Relaxed surfaces of Cs6K6Ta6Ge8Si4O45 (C2)

Miller indices refer to the conventional cell with roughly a = 9.6 Å, b = 16.2 Å, c = 16.3 Å, beta = 101.8°. A slab's termination, or an adsorbate's site, needn't be the most stable one. Unless it was free, the lattice is the bulk crystal's, which may come from another functional.

A (001) slab (6 Cs, 8 Ge, 6 K, 45 O, 4 Si and 6 Ta atoms), relaxed in r2SCAN:
75
Lattice="9.4192 0 0 -4.5044 8.2724 0 0 0 29.6405" pbc="T T F"
Cs 0.091 0.054 8.152
Cs 0.218 5.578 8.232
Cs 4.858 2.86 8.284
O 1.913 2.54 8.387
O -2.75 5.499 8.372
O 2.055 8.08 8.395
Ge 6.217 0.068 10.027
Ge 1.546 2.808 10.012
Ge 6.315 5.653 10.015
O 4.454 0.087 10.312
O -0.21 2.92 10.262
O 4.561 5.626 10.295
O 6.684 1.689 10.58
O 2.076 4.406 10.583
O -2.622 7.215 10.703
O 6.972 4.419 11.082
O 2.202 1.64 11.163
O 2.369 7.165 11.17
Ta 7.858 2.798 11.618
Ta 3.13 0.022 11.682
Ta 3.221 5.491 11.654
O -0.653 1.198 12.336
O 4.111 3.876 12.449
O -0.479 6.674 12.467
O 4.235 1.202 12.935
O -0.467 3.974 12.922
O 4.346 6.569 12.988
O 6.459 2.681 13.187
O 1.806 5.382 13.197
Ge -4.432 8.171 13.216
Si 4.839 2.676 13.251
Si 0.186 5.424 13.25
O -2.695 8.183 13.322
K 1.738 2.659 13.896
K -2.874 5.37 13.899
K 1.846 8.141 13.872
O 8.86 0.332 14.82
O 4.403 2.98 14.82
O -0.236 5.737 14.82
K 3.411 5.475 15.744
K -1.176 8.229 15.742
K -1.352 2.758 15.769
O -3.561 6.726 16.318
Si 4.879 2.743 16.389
O 1.052 4.112 16.443
Si 0.24 5.515 16.39
Ge -4.381 8.257 16.425
O 5.649 1.317 16.454
O 1.224 1.314 16.653
O 5.885 3.978 16.706
O 1.201 6.782 16.719
O 3.477 2.809 17.191
O -1.176 5.502 17.173
O 8.055 0 17.305
Ta 6.215 0.033 18.022
Ta 1.633 2.817 17.987
Ta 6.392 5.513 17.959
O -0.245 2.765 18.471
O 4.527 5.554 18.477
O 4.368 0.036 18.558
O -2.675 7.125 18.938
O 6.628 1.594 19.061
O 2.038 4.342 19.057
O 2.156 1.576 19.345
O 6.968 4.319 19.329
O 2.25 7.06 19.379
Ge 2.97 0.023 19.625
Ge 7.828 2.779 19.614
Ge 3.188 5.572 19.628
O -1.199 2.604 21.246
O 3.599 5.378 21.254
O -1.23 8.058 21.269
Cs 4.726 2.639 21.357
Cs 0.121 5.414 21.409
Cs 4.911 8.166 21.489

A (13-1) slab (18 Cs, 24 Ge, 18 K, 135 O, 12 Si and 18 Ta atoms), relaxed in r2SCAN with the first 84 atoms held:
225
Lattice="16.5498 0 0 5.4863 16.2846 0 0 0 30.0439" pbc="T T F"
Ge 2.741 4.398 12.547
Ge 8.26 4.396 12.478
Ge 13.805 4.408 12.545
O 13.603 14.261 12.533
O 2.582 6.082 12.588
O 13.617 6.088 12.607
Ge 11.054 10.947 12.813
Ge 5.481 10.965 12.848
Ge 16.498 10.95 12.824
O 12.617 11.711 13.138
O 7.099 11.601 13.18
O 18.094 11.618 13.203
O 16.505 2.176 13.28
O 9.838 12.117 13.293
O 4.313 12.199 13.319
O 15.328 12.186 13.284
O 5.461 2.057 13.355
O 11.044 2.076 13.361
K 13.712 0.641 13.505
K 2.72 0.669 13.513
O 5.258 9.41 13.476
O 10.912 9.389 13.458
O 16.272 9.41 13.485
K 8.195 0.648 13.561
Cs 5.408 6.49 13.836
Cs 10.909 6.461 13.822
Cs 16.436 6.509 13.83
O 2.755 3.553 14.094
O 8.303 3.621 14.052
O 13.829 3.557 14.089
Ta 8.245 12.83 14.101
Ta 13.742 12.899 14.136
Ta 19.216 12.867 14.1
O 5.803 16.178 14.536
O 11.214 16.214 14.722
O 16.73 16.214 14.723
Si 5.513 1.561 14.894
Si 11.017 1.561 14.892
Ge 16.533 1.599 14.908
O 6.676 13.723 14.898
O 17.629 13.831 14.861
O 12.155 13.858 14.908
O 9.454 14.307 14.899
O 20.326 14.382 14.921
O 14.958 14.328 14.952
Si 10.918 14.753 15.443
Ge 5.391 14.723 15.471
Si 16.443 14.754 15.453
O 4.128 1.773 15.71
O 9.611 1.778 15.671
O 6.803 2.065 15.741
O 8.398 11.753 15.678
O 13.843 11.806 15.692
O 19.381 11.786 15.667
O 15.023 1.661 15.77
O 12.279 2.063 15.783
O 1.34 2.027 15.907
Ta 2.852 3.407 16.026
Ta 8.341 3.432 15.965
Ta 13.828 3.38 16.017
O 9.909 4.519 16.148
O 15.442 4.403 16.159
O 4.39 4.516 16.196
O 18.176 4.845 16.315
O 7.113 4.871 16.268
O 12.647 4.836 16.35
Cs 5.552 9.791 16.436
Cs 11.065 9.811 16.429
Cs 16.606 9.837 16.427
K 8.192 15.688 16.91
K 13.676 15.658 16.887
K 19.177 15.697 16.938
O 10.922 15.007 17.044
Ge 16.652 5.286 17.101
O 16.437 6.964 17.082
O 16.488 14.996 17.056
Ge 5.647 5.298 17.168
Ge 11.133 5.288 17.17
O 5.459 6.978 17.231
O 10.974 6.972 17.211
O 5.445 15.151 17.156
Ge 8.34 11.84 17.447
Ge 19.446 11.837 17.437
Ge 13.872 11.855 17.471
K 5.356 0.815 8.238
K 10.977 0.812 8.24
O 9.701 11.413 8.212
O 15.253 11.434 8.184
K 16.445 0.817 8.253
O 4.198 11.329 8.274
O 8.183 1.427 8.514
Ge 19.249 10.504 8.522
Ge 13.715 10.712 8.535
O 17.875 11.537 8.472
O 6.803 11.699 8.455
O 12.342 11.754 8.482
Ge 8.175 10.665 8.555
O 2.662 1.248 8.663
O 13.686 1.285 8.66
Cs 2.706 4.19 8.868
Cs 13.738 4.202 8.886
Cs 8.228 4.284 8.859
O 19.163 8.904 8.87
O 13.586 9.123 8.929
O 8.067 9.087 8.996
O 16.46 3.018 9.443
O 5.388 2.981 9.493
O 10.919 2.981 9.496
Ta 5.319 12.126 9.704
Ta 10.814 12.136 9.689
Ta 16.402 12.072 9.68
O 14.086 15.334 9.877
Ge 8.164 0.823 10.099
O 8.379 15.349 10.121
O 19.414 15.377 10.094
Si 2.627 0.736 10.157
Si 13.679 0.765 10.152
O 9.16 12.905 10.319
O 20.258 12.978 10.303
O 17.55 13.48 10.301
O 14.759 12.784 10.361
O 6.491 13.488 10.394
O 11.875 13.57 10.38
Si 8.017 13.972 10.847
Ge 13.555 14.003 10.827
Si 19.055 13.994 10.804
O 1.193 0.919 10.936
O 6.625 0.822 10.958
O 12.265 0.936 10.968
O 11.002 10.843 10.972
O 16.573 10.796 10.987
O 5.453 10.85 11.004
O 3.861 1.242 11.124
O 14.94 1.254 11.089
O 9.454 1.254 11.228
Ta 5.423 2.563 11.249
Ta 16.491 2.609 11.205
Ta 10.99 2.602 11.261
O 7.103 3.533 11.512
O 1.563 3.635 11.522
O 12.588 3.646 11.566
O 9.817 4.1 11.742
O 15.301 4.072 11.695
O 4.286 4.037 11.787
Cs 13.696 8.7 11.849
Cs 8.192 8.72 11.926
Cs 19.209 8.7 11.873
K 5.224 15.296 12.086
K 10.713 15.269 12.205
K 16.32 15.301 12.169
O 8.064 14.114 12.445
O 19.046 14.117 12.404
O 8.001 6.072 12.647
O 4.494 12.469 17.801
O 9.956 12.379 17.9
O 15.513 12.355 17.855
O 18.256 12.991 17.946
O 7.198 13.061 17.937
O 2.878 2.991 18.048
O 13.836 2.951 18.032
O 8.344 3.128 18.016
O 12.724 13.057 17.999
O 8.053 10.286 18.087
O 13.584 10.291 18.087
O 19.244 10.264 18.062
K 11.14 1.044 18.214
K 5.524 1.077 18.185
K 16.588 1.117 18.291
Cs 2.71 7.548 18.263
Cs 8.25 7.589 18.299
Cs 13.771 7.585 18.297
Ta 16.643 13.631 18.839
Ta 11.056 13.69 18.84
O 5.687 4.694 18.866
O 11.188 4.73 18.887
O 16.715 4.819 18.857
Ta 5.585 13.715 18.851
O 8.729 0.735 19.339
O 14.992 14.553 19.425
O 9.401 14.686 19.387
O 20.48 14.694 19.427
O 3.078 0.79 19.46
O 14.084 0.777 19.479
Si 2.863 2.374 19.529
Si 13.893 2.366 19.526
O 17.801 15.209 19.499
O 6.748 15.263 19.528
O 12.137 15.318 19.501
Ge 8.383 2.399 19.575
Si 8.24 15.547 20.143
Si 19.275 15.524 20.15
Ge 13.737 15.477 20.213
O 1.415 2.661 20.272
O 12.493 2.703 20.32
O 15.21 2.982 20.301
O 6.828 2.559 20.422
O 4.108 3.005 20.394
O 16.816 12.733 20.404
O 5.715 12.804 20.411
O 11.222 12.836 20.431
Ta 16.739 4.112 20.521
O 9.733 2.986 20.563
Ta 5.676 4.086 20.569
Ta 11.239 4.136 20.593
Cs 19.498 11.501 20.859
Cs 8.413 11.553 20.862
Cs 13.943 11.564 20.869
O 7.255 5.046 21.296
O 1.716 5.066 21.361
O 2.985 7.72 21.42
O 14.05 7.696 21.431
O 12.733 5.057 21.522
O 8.338 7.787 21.499
O 10.096 5.417 21.613
Ge 3.08 6.089 21.574
Ge 14.119 6.066 21.619
Ge 8.545 6.16 21.553
O 15.61 5.204 21.733
O 4.584 5.253 21.745
O 8.302 15.488 21.714
O 19.318 15.464 21.722
O 13.801 15.421 21.9
K 16.624 14.993 21.996
K 5.517 15.078 21.981
K 10.962 15.068 22.011

A (100) slab (18 Cs, 24 Ge, 18 K, 135 O, 12 Si and 18 Ta atoms), relaxed in r2SCAN with the first 83 atoms held:
225
Lattice="16.1956 0 0 0 16.3343 0 0 0 30.2351" pbc="T T F"
O 15.818 1.441 12.494
Ge 0.111 10.971 12.569
Ge 5.555 10.958 12.625
Ge 10.893 10.975 12.597
Ge 2.795 4.378 12.928
Ge 13.653 4.395 12.9
Ge 8.209 4.382 12.956
O 7.72 13.912 13.031
O 2.432 13.82 13.138
O 13.288 6.02 13.196
O 13.174 13.827 13.155
O 2.405 5.981 13.3
O 7.787 5.981 13.311
K 5.214 14.785 13.303
K 10.671 14.76 13.282
K 16.06 14.776 13.329
O 1.617 3.14 13.363
O 7.039 3.139 13.397
O 12.454 3.211 13.39
O 4.313 3.915 13.735
O 15.145 3.93 13.734
O 9.767 3.974 13.696
Cs 8.049 8.841 13.866
Cs 2.651 8.862 13.865
Cs 13.458 8.883 13.893
Ta 0.033 2.439 14.237
Ta 5.416 2.427 14.176
Ta 10.865 2.485 14.194
O 0.458 11.209 14.29
O 11.296 11.193 14.307
O 5.916 11.308 14.322
O 6.496 0.664 14.59
O 1.197 0.761 14.715
O 12.011 0.783 14.671
Ge 7.983 13.791 14.746
Si 2.609 13.825 14.751
Si 13.401 13.822 14.763
O 3.82 1.459 14.919
O 9.268 1.59 14.93
O 14.641 1.463 14.983
O 3.13 15.353 15.118
O 8.746 15.353 15.118
O 13.926 15.353 15.118
O 9.268 12.782 15.305
O 3.82 12.913 15.316
O 14.641 12.909 15.252
Si 2.609 0.547 15.484
Si 13.401 0.55 15.472
Ge 7.983 0.581 15.489
O 1.197 13.611 15.52
O 12.011 13.589 15.564
O 6.496 13.708 15.645
O 5.916 3.063 15.913
O 0.458 3.162 15.946
O 11.296 3.179 15.928
Ta 0.033 11.933 15.998
Ta 10.865 11.887 16.041
Ta 5.416 11.945 16.059
Cs 13.458 5.489 16.342
Cs 2.651 5.51 16.37
Cs 8.049 5.531 16.369
O 9.767 10.398 16.539
O 15.145 10.442 16.501
O 4.313 10.457 16.5
O 7.039 11.233 16.839
O 12.454 11.16 16.845
O 2.405 8.391 16.935
O 7.787 8.391 16.924
O 1.617 11.231 16.872
K 5.214 15.921 16.932
K 16.06 15.93 16.906
O 13.288 8.352 17.039
K 10.671 15.946 16.953
O 13.174 0.545 17.08
O 2.432 0.552 17.097
O 7.72 0.46 17.204
Ge 2.795 9.994 17.307
Ge 8.209 9.99 17.279
Ge 13.653 9.977 17.335
Ge 5.555 3.414 17.61
Ge 10.893 3.397 17.638
Ge 0.111 3.401 17.666
O 15.818 12.93 17.741
O 1.779 2.821 8.136
K 8.037 14.468 8.122
K 13.389 14.517 8.114
K 2.678 14.558 8.112
O 12.355 4.075 8.164
O 9.521 3.613 8.328
O 16.095 14.296 8.284
O 14.929 3.768 8.415
O 4.351 4.548 8.396
Ge 10.79 4.773 8.391
O 5.286 14.439 8.412
O 10.714 14.413 8.447
O 7.134 4.626 8.519
Ge 5.742 5.599 8.486
O 5.588 7.22 8.633
O 10.589 6.364 8.744
Ge 0.404 3.729 8.829
Cs 5.56 11.106 9.023
Cs 0.172 11.231 8.992
Cs 10.979 11.201 9.002
O 1.476 5.066 9.199
Ta 3.017 3.686 9.407
O 2.928 12.284 9.513
O 8.349 12.251 9.507
O 13.737 12.338 9.538
Ta 13.398 3.239 9.62
Ta 8.104 3.315 9.689
O 3.879 2.019 9.862
Ge 16.124 14.758 9.914
O 14.267 1.605 10.036
Si 5.335 14.778 9.951
Si 10.733 14.78 9.982
O 0.531 0.162 10.062
O 5.7 0.079 10.2
O 11.15 0.072 10.218
O 9.114 1.769 10.189
O 6.455 2.537 10.173
O 11.695 2.605 10.27
O 0.53 2.99 10.451
Si 5.227 1.533 10.674
O 6.583 14.055 10.711
Si 10.621 1.468 10.793
Ge 15.903 1.482 10.788
O 11.931 14.055 10.816
O 3.957 14.562 10.81
O 9.318 14.592 10.781
O 1.214 14.058 10.861
O 14.643 14.694 10.855
O 8.509 4.337 11.139
O 13.84 4.273 11.066
O 3.221 4.285 11.168
Ta 2.769 12.874 11.221
Ta 8.139 12.894 11.189
Ta 13.514 12.91 11.247
Cs 0.021 6.63 11.62
Cs 10.746 6.696 11.749
O 1.618 11.38 11.762
O 7.024 11.388 11.762
O 12.389 11.404 11.761
Cs 5.295 6.68 11.899
O 4.354 12.078 12.045
O 15.144 12.171 12.044
K 2.508 0.137 12.115
K 7.847 0.116 12.086
O 9.725 12.176 12.097
K 13.207 0.109 12.216
O 5.032 1.582 12.271
O 10.496 9.349 12.324
O 15.903 9.341 12.29
O 10.512 1.472 12.394
O 5.197 9.306 12.473
O 5.197 5.066 17.762
O 10.512 12.9 17.841
O 10.496 5.023 17.911
O 15.903 5.031 17.945
O 5.032 12.79 17.964
K 13.207 14.263 18.019
O 9.725 2.196 18.138
K 2.508 14.234 18.12
K 7.847 14.255 18.149
O 15.144 2.201 18.191
O 4.354 2.294 18.19
Cs 5.295 7.692 18.337
O 1.618 2.992 18.473
O 7.024 2.984 18.473
O 12.389 2.968 18.474
Cs 10.746 7.676 18.486
Cs 0.021 7.742 18.615
Ta 2.769 1.498 19.014
Ta 8.139 1.478 19.046
Ta 13.514 1.461 18.988
O 8.509 10.035 19.096
O 3.221 10.087 19.067
O 13.84 10.099 19.169
O 1.214 0.314 19.374
O 11.931 0.317 19.419
Si 10.621 12.904 19.442
Ge 15.903 12.89 19.447
O 14.643 16.013 19.38
O 3.957 16.144 19.425
O 6.583 0.317 19.524
O 9.318 16.114 19.454
Si 5.227 12.838 19.561
O 0.53 11.382 19.784
O 11.695 11.767 19.965
O 9.114 12.602 20.046
O 5.7 14.292 20.035
O 11.15 14.3 20.017
O 6.455 11.835 20.062
O 14.267 12.767 20.199
O 0.531 14.21 20.173
Si 5.335 15.929 20.284
Si 10.733 15.926 20.253
Ge 16.124 15.948 20.321
O 3.879 12.353 20.373
Ta 8.104 11.057 20.546
Ta 13.398 11.133 20.615
O 13.737 2.034 20.697
O 2.928 2.087 20.722
O 8.349 2.121 20.728
Ta 3.017 10.686 20.828
O 1.476 9.306 21.036
Cs 0.172 3.141 21.243
Cs 10.979 3.17 21.233
Cs 5.56 3.265 21.212
Ge 0.404 10.643 21.406
O 10.589 8.008 21.491
O 5.588 7.152 21.602
Ge 5.742 8.772 21.749
O 7.134 9.745 21.716
Ge 10.79 9.598 21.844
O 4.351 9.824 21.839
O 14.929 10.604 21.82
O 5.286 16.267 21.823
O 10.714 16.293 21.788
O 9.521 10.759 21.907
O 16.095 0.076 21.951
O 12.355 10.297 22.071
O 1.779 11.551 22.099
K 2.678 16.148 22.123
K 8.037 16.239 22.113
K 13.389 16.189 22.121

A (33-1) slab (24 Cs, 32 Ge, 24 K, 180 O, 16 Si and 24 Ta atoms), relaxed in r2SCAN with the first 126 atoms held:
300
Lattice="9.4192 0 0 -0.1901 47.9741 0 0 0 27.1917" pbc="T T F"
O 0.557 0.002 11.973
O 3.447 15.993 12.084
O 6.522 31.984 12.085
O 4.964 4.511 12.246
Ge 0.033 11.182 12.218
O 8.097 12.309 12.234
O 8.068 20.518 12.224
Ge 6.32 20.803 12.205
Ge 3.11 27.183 12.248
Ta 9.298 28.814 12.229
O 7.459 29.618 12.246
O 1.719 36.545 12.174
Ge 6.255 43.163 12.244
O 4.855 44.222 12.243
Ta 6.288 3.144 12.306
Ge 3.207 4.8 12.262
Cs 9.325 6.631 12.285
Ta 6.237 12.847 12.286
O 4.393 13.643 12.311
Si 2.975 14.421 12.3
K 9.224 15.062 12.342
Ta -0.013 19.16 12.347
Cs 2.985 22.601 12.289
O 1.751 28.306 12.275
Si 6.053 30.412 12.313
K 2.867 31.028 12.301
Ta 3.068 35.188 12.285
Ge -0.032 36.793 12.278
Cs 6.058 38.567 12.264
Ta 3.012 44.77 12.254
O 1.178 45.495 12.299
Ge 9.107 46.369 12.313
K 5.902 47.048 12.344
K 3.068 0.954 12.437
O 7.607 1.503 12.4
Ge 9.344 1.604 12.412
Cs 3.085 9.381 12.369
O 9.078 9.543 12.404
O 1.402 17.614 12.438
Si 3.023 17.561 12.401
O 5.985 22.453 12.366
Cs 6.181 25.398 12.384
O 2.756 25.537 12.405
K 9.191 32.911 12.405
O 4.468 33.619 12.389
Si 6.089 33.553 12.393
Cs 9.24 41.343 12.373
O 2.89 6.444 12.504
K 6.086 16.916 12.454
O 9.035 38.429 12.523
O 5.962 41.511 12.455
O 2.54 3.67 13.44
O 7.52 4.115 13.407
O 5.658 19.736 13.431
O 1.132 20.209 13.448
O 4.289 27.737 13.447
O 4.233 36.213 13.409
O 7.377 43.845 13.431
O 5.665 11.472 13.472
O 1.167 11.758 13.451
O 8.774 27.449 13.458
O 8.731 35.658 13.456
O 2.472 43.405 13.487
O 2.168 14.358 13.705
O 0.294 30.136 13.739
O 5.283 30.337 13.738
O 6.755 14.087 13.83
O 3.528 46.059 13.788
O 8.287 46.46 13.845
O 5.388 2.338 13.91
O 3.677 17.886 13.851
O 6.698 33.867 13.866
O 2.156 34.451 13.872
O 0.569 1.825 14.013
O 8.517 18.346 13.951
O 2.069 31.967 14.731
O 8.224 15.974 14.842
O 4.958 47.957 14.842
O 3.421 20.535 14.931
O 0.35 4.508 14.982
Ge 8.022 4.794 14.962
Cs 4.687 6.592 15.046
Ge 4.812 11.173 15.006
O 3.453 12.296 15.032
Ta 1.581 12.805 14.986
O 9.16 13.608 15.003
Ta 4.77 19.178 15.042
Ge 1.669 20.783 15.035
Cs 7.759 22.557 15.022
Ge 7.956 27.153 15.001
O 6.557 28.212 15.001
Ta 4.714 28.76 15.012
O 6.475 36.476 15.003
Ge 4.719 36.765 15.02
Cs 1.417 38.595 15.042
Ge 1.545 43.147 14.975
O 0.189 44.273 14.992
Ta 7.749 44.811 15.043
Ta 1.689 3.15 15.104
O 7.686 6.444 15.124
Cs 7.883 9.388 15.141
Si 7.755 14.402 15.07
K 4.569 15.018 15.058
O 6.17 17.609 15.146
Cs 1.522 25.333 15.131
O 2.879 29.485 15.056
Ge 1.39 30.359 15.071
K 7.603 31.038 15.101
Ta 7.799 35.109 15.063
Cs 4.597 41.345 15.126
O 5.905 45.607 15.069
Si 4.487 46.385 15.057
K 1.316 47.026 15.1
K 7.788 0.906 15.211
O 3.104 1.605 15.195
Si 4.725 1.552 15.158
O 4.457 9.527 15.163
K 1.473 16.902 15.162
Si 7.79 17.543 15.151
O 7.664 25.501 15.213
K 4.579 32.918 15.195
O 9.119 33.467 15.158
Ge 1.436 33.568 15.17
O 1.171 41.508 15.161
O 1.317 22.419 15.28
O 4.402 38.408 15.262
K 3.729 32.785 7.555
K 0.969 16.908 7.82
O 4.192 36.416 7.777
K 7.228 0.757 7.918
O 8.508 26.936 8.01
O 2.129 43.035 7.975
O 5.478 10.825 8.075
O 7.745 46.169 8.12
O 1.707 14.419 8.332
O 4.695 30.396 8.288
Cs 4.51 5.225 8.356
O 3.545 18.197 8.406
O 8.431 18.635 8.396
O 1.947 34.351 8.418
Cs 1.608 37.115 8.367
O 5.298 2.428 8.464
Cs 7.625 21.396 8.479
O 6.052 13.674 8.619
O 0.35 2.009 8.708
K 4.189 15.552 8.699
O 9.21 29.724 8.732
O 7.211 6.055 8.836
O 2.915 45.749 8.751
K 0.913 47.49 8.82
K 7.138 31.523 8.901
O 6.026 34.299 8.933
O 7.992 15.907 9.044
Ge 8.182 28.2 9.047
Cs 4.678 42.255 8.974
Ge 5.118 12.129 9.053
O 0.937 22.256 9.052
Ge 4.958 35.831 9.131
Ge 1.85 44.245 9.089
Cs 7.859 9.854 9.239
O 1.361 31.906 9.245
O 0.324 4.679 9.323
O 3.365 12.488 9.293
Cs 1.334 25.661 9.262
O 6.431 28.606 9.326
O 4.548 47.915 9.29
O 8.917 13.29 9.44
Ge 8.034 4.789 9.512
Ge 7.472 14.274 9.531
O 3.401 20.73 9.482
O 2.491 29.528 9.546
O 8.977 33.791 9.503
O 0.136 44.674 9.458
Si 4.592 1.587 9.587
Ta 1.541 13.12 9.571
Ge 7.722 17.62 9.55
O 5.932 17.695 9.642
Ge 1.699 20.89 9.612
Ta 4.553 29.163 9.593
Si 1.071 30.327 9.612
Si 1.259 33.544 9.564
O 6.515 36.696 9.551
Ta 7.632 45.141 9.582
O 5.572 45.49 9.558
Si 4.183 46.341 9.648
O 2.934 1.799 9.653
Ta 4.493 19.004 9.714
Ta 1.419 3.028 9.76
Ta 7.594 35.105 9.853
O 2.728 4.329 10.614
O 5.834 20.253 10.574
O 7.334 3.81 10.732
O 0.962 11.47 10.706
O 5.782 11.877 10.7
O 0.958 19.83 10.724
O 3.961 27.522 10.685
O 8.827 27.809 10.682
O 4.03 35.752 10.674
O 8.885 36.255 10.665
O 7.09 43.483 10.656
O 2.575 43.795 10.668
O 7.933 46.322 11.021
O 5.197 1.911 11.106
O 1.926 14.148 11.101
O 4.984 30.187 11.116
O 0.492 30.395 11.136
O 1.831 33.882 11.089
O 6.849 14.469 11.162
O 8.332 17.86 11.207
O 3.597 46.389 11.168
O 3.688 18.486 11.286
O 0.71 2.771 11.445
O 6.969 34.515 11.477
O 0.855 19.62 16.081
O 7.417 3.701 16.181
O 6.047 11.71 16.19
O 9.222 27.683 16.162
O 4.161 35.573 16.171
O 2.787 43.589 16.192
O 2.224 14.421 16.272
O 2.673 4.01 16.404
O 3.597 18.079 16.362
O 5.36 30.301 16.384
O 8.849 35.913 16.35
O 8.424 46.316 16.413
O 1.083 11.83 16.528
O 6.991 14.423 16.496
O 5.726 19.942 16.484
O 4.242 27.675 16.493
O 7.243 43.719 16.485
O 3.678 46.338 16.468
O 5.342 1.81 16.646
O 8.48 17.804 16.591
O 0.562 30.463 16.619
O 2.004 33.731 16.837
O 6.784 33.728 16.793
O 0.664 1.761 16.853
Ta 6.492 3.222 17.716
Ta 6.367 12.719 17.738
Ta 0.05 28.661 17.725
Ta 3.185 35.209 17.719
O 1.74 36.38 17.742
Ta 3.088 44.623 17.712
Si 9.111 1.015 17.822
O 3.082 6.504 17.815
O 4.689 13.882 17.826
Ge 2.981 14.357 17.849
K 9.345 15.322 17.757
Ta -0.036 19.314 17.762
O 7.589 29.497 17.768
Si 6.055 30.015 17.829
Si 5.84 32.99 17.797
O 9.112 38.433 17.756
O 1.247 45.531 17.772
K 5.925 47.12 17.793
O 7.593 1.372 17.947
O 4.967 4.275 17.89
K 6.161 16.597 17.89
K 2.873 31.153 17.893
Ge -0.041 36.775 17.933
Si 9.122 46.019 17.859
Ge 3.223 4.834 18.007
Ge 3.2 17.847 18.039
O 2.041 28.654 18.049
O 4.335 33.352 17.969
K 3.032 1.623 18.14
O 8.332 12.781 18.139
O 5.086 44.651 18.08
Ge 3.679 27.893 18.193
K 9.104 33.465 18.162
Ge 6.722 43.895 18.222
Cs 3.427 9.457 18.324
Ge 0.593 12.088 18.262
Ge 5.862 19.892 18.308
O 0.153 20.984 18.283
Cs 0.181 41.357 18.281
O 3.139 16.087 18.378
O 1.526 18.343 18.469
O 7.483 19.171 18.534
Cs 2.772 22.397 18.549
O 6.271 31.604 18.459
O -0.101 47.605 18.501
Cs 6.671 25.683 18.718
O 4.912 29.226 18.694
O 7.97 45.225 18.703
O 1.712 13.515 18.769
O 4.616 18.564 18.838
O 5.4 21.379 18.917
O 5.841 11.616 18.99
O 3.898 26.482 19.05
O 9.039 27.561 19.024
O 6.962 42.466 19.034
O 2.668 43.531 19.01
O 7.455 3.778 19.094
O 0.872 10.694 19.123
O 4.1 35.747 19.133
O 8.663 35.782 19.112
O 2.421 3.881 19.165
Cs 6.356 37.755 19.26
Cs 0.202 5.764 19.435

A (010) slab (12 Cs, 16 Ge, 12 K, 90 O, 8 Si and 12 Ta atoms), relaxed in r2SCAN with the first 60 atoms held:
150
Lattice="9.6222 0 0 -3.3315 15.991 0 0 0 32.0802" pbc="T T F"
O 7.064 3.677 13.117
O 2.408 4.561 13.064
O 3.882 11.43 13.064
O -0.773 12.314 13.117
O 8.873 1.624 13.536
O -2.582 14.367 13.536
O 4.103 2.479 13.563
O 2.188 13.512 13.563
O 4.811 0 14.085
O -0.035 4.225 14.276
O 6.325 11.766 14.276
Ge 1.601 4.81 14.622
Ge 4.689 11.181 14.622
Ta 8.063 3.169 14.701
Ta -1.772 12.822 14.701
Ge 4.856 1.605 14.848
Cs 4.708 6.63 14.782
Cs 1.582 9.361 14.782
Ge 1.434 14.386 14.848
K 1.633 0.929 14.869
K 4.658 15.062 14.869
O 1.623 6.447 15.045
O 4.668 9.544 15.045
O 6.56 1.837 15.111
O -0.269 14.154 15.111
O 2.286 3.683 15.792
O 7.266 4.526 15.784
O -0.975 11.465 15.784
O 4.005 12.308 15.792
O 3.96 1.503 16.335
O 8.992 2.365 16.288
O -2.701 13.626 16.288
O 2.331 14.488 16.335
O 4.765 4.122 16.915
O 1.526 11.869 16.915
O 0 0 17.003
Ge 6.355 4.811 17.276
Ge -0.064 11.18 17.276
Ta 3.195 3.144 17.416
Ta 3.096 12.847 17.416
Si 0.035 1.571 17.528
Cs -0.121 6.584 17.471
Cs 6.412 9.407 17.471
Si 6.256 14.42 17.528
K 6.471 0.926 17.618
O 6.313 6.462 17.641
O -0.022 9.529 17.641
K -0.181 15.065 17.618
O 1.61 1.895 17.755
O 4.681 14.096 17.755
O 7.076 3.752 18.475
O 2.459 4.511 18.519
O 3.831 11.48 18.519
O -0.786 12.239 18.475
O 8.825 1.636 18.918
O -2.534 14.355 18.918
O 4.119 2.348 19.011
O 2.172 13.643 19.011
O -0.055 4.238 19.633
O 6.345 11.753 19.633
K 1.83 0.76 8.126
K 4.461 15.231 8.126
Cs 5.066 5.121 8.161
Cs 1.224 10.87 8.161
O 8.794 1.72 8.292
O 3.978 2.437 8.295
O 2.295 5.786 8.257
O 3.995 10.205 8.257
O 2.313 13.554 8.295
O -2.504 14.271 8.292
O -0.175 4.297 8.853
O 6.466 11.694 8.853
O 4.811 0 9.048
Ge 1.499 4.595 9.071
Ge 4.791 11.396 9.071
Si 4.772 1.619 9.379
Si 1.518 14.372 9.379
Ta 8.158 2.893 9.506
Ta -1.868 13.098 9.506
O 6.376 2.06 9.567
O -0.085 13.931 9.567
O 7.244 4.544 10.321
O -0.953 11.447 10.321
O 2.13 3.786 10.44
O 4.161 12.205 10.44
O 4.083 1.709 10.888
O 2.208 14.282 10.888
O 9.017 2.413 11.071
O -2.726 13.578 11.071
O 0 0 11.611
O 4.742 4.322 11.556
O 1.549 11.669 11.556
Ge 6.435 4.82 11.868
Ge -0.144 11.171 11.868
K 6.51 0.723 12.022
Ta 3.263 3.201 11.962
Cs -0.073 6.637 11.995
Cs 6.364 9.354 11.995
Ta 3.028 12.79 11.962
K -0.219 15.268 12.022
Si 0.146 1.52 12.197
Si 6.145 14.471 12.197
O 1.697 1.861 12.39
O 6.562 6.432 12.392
O -0.271 9.559 12.392
O 4.594 14.13 12.39
O 4.811 0 19.589
Ta 8.035 3.103 20.029
Ge 1.569 4.865 20.002
Ge 4.722 11.126 20.002
Ta -1.744 12.888 20.029
K 1.677 0.802 20.221
Si 4.841 1.528 20.202
Si 1.45 14.463 20.202
K 4.614 15.189 20.221
Cs 4.831 6.547 20.293
Cs 1.46 9.444 20.293
O 6.435 1.84 20.369
O -0.144 14.151 20.369
O 1.574 6.486 20.482
O 4.716 9.505 20.482
O 2.527 3.829 21.125
O 3.764 12.162 21.125
O 9.181 1.941 21.338
O -2.89 14.05 21.338
O 7.393 4.104 21.514
O -1.102 11.887 21.514
O 4.002 1.512 21.588
O 2.288 14.479 21.588
Ta 3.25 3.253 22.758
Ta 3.04 12.738 22.758
K 6.426 0.646 23.015
Ge -0.051 1.755 23.016
Ge 6.342 14.236 23.016
K -0.136 15.345 23.015
O 5.272 3.202 23.182
O 1.019 12.789 23.182
O 1.68 2.154 23.299
Ge 6.943 3.899 23.251
Ge -0.652 12.092 23.251
O 4.611 13.837 23.299
O 0 0 23.404
Cs 0.352 6.255 23.622
Cs 5.938 9.736 23.622
O 2.924 4.69 23.709
O 3.367 11.301 23.709
O 8.167 2.519 23.805
O -1.876 13.472 23.805
O 7.28 5.304 24.084
O -0.989 10.687 24.084
